Relaxed structures: F-43m SiGe(110) on P4/nmm SnO(001)

2 cells of SiGe(110) on 3 of SnO(001), with [1-10] along [100]; the film is strained by +3.0% and −2.9% in the plane and −0.5% along its normal. The learned potential PET-MAD placed the film on the substrate, for up to three pairs of terminations. DFT then relaxed up to 6 Å on each side of the interface, with the rest of the substrate held and the rest of the film rigid, and the same atoms of each slab alone.

The interface (Ge24H4O30Si24Sn30), relaxed in r2SCAN+rVV10:
112
Lattice="3.7972 0 0 0 11.3917 0 0 0 60.48" pbc="T T F"
Sn 3.792 1.901 6.988
Sn 3.792 5.698 6.988
Sn 3.792 9.496 6.988
O 3.792 0.003 8.15
O 3.792 3.801 8.15
O 3.792 7.598 8.15
O 1.893 1.902 8.15
O 1.893 5.699 8.15
O 1.893 9.496 8.15
Sn 1.894 0.003 9.302
Sn 1.894 3.8 9.302
Sn 1.894 7.598 9.302
Sn 0 1.899 11.894
Sn 0 5.696 11.894
Sn 0 9.493 11.894
O 0 0 13.045
O 1.899 1.899 13.045
O 0 3.797 13.045
O 1.899 5.696 13.045
O 0 7.594 13.045
O 1.899 9.493 13.045
Sn 1.899 0 14.197
Sn 1.899 3.797 14.197
Sn 1.899 7.594 14.197
Sn 0 1.899 16.664
Sn 0 5.696 16.664
Sn 0 9.493 16.664
O 0 0 17.816
O 1.899 1.899 17.816
O 0 3.797 17.816
O 1.899 5.696 17.816
O 0 7.594 17.816
O 1.899 9.493 17.816
Sn 1.899 0 18.968
Sn 1.899 3.797 18.968
Sn 1.899 7.594 18.968
Sn 0 1.899 21.435
Sn 0 5.696 21.435
Sn 0 9.493 21.435
O 0 0 22.587
O 1.899 1.899 22.587
O 0 3.797 22.587
O 1.899 5.696 22.587
O 0 7.594 22.587
O 1.899 9.493 22.587
Sn 1.899 0 23.738
Sn 1.899 3.797 23.738
Sn 1.899 7.594 23.738
Sn 0.002 5.782 26.082
Sn 3.794 1.797 26.386
Sn 3.795 9.633 26.422
O 1.901 5.704 27.218
O 0.001 7.575 27.229
O 3.795 3.888 27.408
O 1.895 2.031 27.471
O 1.896 9.45 27.497
O 3.796 0.063 27.727
Sn 1.897 3.944 28.358
Sn 1.9 7.58 28.476
Sn 1.896 0.267 29.028
Ge 0 2.025 30.657
Ge 0.001 8.196 30.704
Si 1.899 3.518 30.925
Si 1.899 9.646 30.881
Ge 1.9 5.266 32.615
Si 0.001 6.713 32.614
Si 0.001 0.977 32.801
Ge 1.9 10.953 32.854
Si 1.901 3.902 34.638
Ge 0.003 8.068 34.633
Ge 0.002 2.458 34.672
Si 1.901 9.502 34.715
Si 0.004 1.022 36.616
Ge 1.901 5.277 36.616
Si 0.004 6.718 36.616
Ge 1.901 10.973 36.616
Ge 0.003 2.43 38.562
Si 1.903 3.87 38.562
Ge 0.003 8.125 38.562
Si 1.903 9.566 38.562
Si 0.004 1.022 40.508
Ge 1.901 5.277 40.508
Si 0.004 6.718 40.508
Ge 1.901 10.973 40.508
Ge 0.003 2.43 42.454
Si 1.903 3.87 42.454
Ge 0.003 8.125 42.454
Si 1.903 9.566 42.454
Si 0.004 1.022 44.4
Ge 1.901 5.277 44.4
Si 0.004 6.718 44.4
Ge 1.901 10.973 44.4
Ge 0.003 2.43 46.346
Si 1.903 3.87 46.347
Ge 0.003 8.125 46.346
Si 1.903 9.566 46.347
Si 0.007 1.025 48.293
Ge 1.906 5.279 48.288
Si 0.007 6.721 48.293
Ge 1.906 10.975 48.288
Ge 0.01 2.436 50.231
Si 1.908 3.87 50.232
Ge 0.01 8.132 50.231
Si 1.908 9.566 50.232
Si 0.011 1.01 52.143
Ge 1.909 5.31 52.126
Si 0.011 6.706 52.143
Ge 1.909 11.006 52.126
H 0.012 1.848 53.379
H 1.909 4.449 53.4
H 0.012 7.544 53.379
H 1.909 10.145 53.4

The strained slab of F-43m SiGe(110) alone (Ge24H4Si24), relaxed in r2SCAN+rVV10:
52
Lattice="3.7972 0 0 0 11.3917 0 0 0 36" pbc="T T F"
Ge 3.797 2.437 6.579
Ge 3.797 8.133 6.579
Si 1.898 3.63 7.356
Si 1.898 9.326 7.356
Si 3.797 1.249 8.724
Si 3.797 6.945 8.724
Ge 1.898 5.511 8.775
Ge 1.898 11.206 8.775
Ge 0 2.604 10.714
Si 1.899 4.051 10.728
Ge 0 8.3 10.714
Si 1.899 9.746 10.728
Si 0.001 1.21 12.676
Ge 1.898 5.465 12.676
Si 0.001 6.906 12.676
Ge 1.898 11.161 12.676
Ge 3.797 2.618 14.622
Si 1.899 4.058 14.622
Ge 3.797 8.313 14.622
Si 1.899 9.754 14.622
Si 0.001 1.21 16.568
Ge 1.898 5.465 16.568
Si 0.001 6.906 16.568
Ge 1.898 11.161 16.568
Ge 3.797 2.618 18.514
Si 1.899 4.058 18.514
Ge 3.797 8.313 18.514
Si 1.899 9.754 18.514
Si 0.001 1.21 20.46
Ge 1.898 5.465 20.46
Si 0.001 6.906 20.46
Ge 1.898 11.161 20.46
Ge 3.797 2.618 22.406
Si 1.899 4.058 22.406
Ge 3.797 8.313 22.406
Si 1.899 9.754 22.406
Ge 1.903 5.467 24.348
Ge 1.903 11.163 24.348
Si 0.004 1.213 24.352
Si 0.004 6.909 24.352
Ge 0.007 2.624 26.291
Si 1.905 4.058 26.292
Ge 0.007 8.32 26.291
Si 1.905 9.754 26.292
Si 0.008 1.198 28.203
Ge 1.906 5.498 28.186
Si 0.008 6.894 28.203
Ge 1.906 11.194 28.186
H 0.009 2.036 29.439
H 0.009 7.732 29.439
H 1.906 4.637 29.46
H 1.906 10.332 29.46
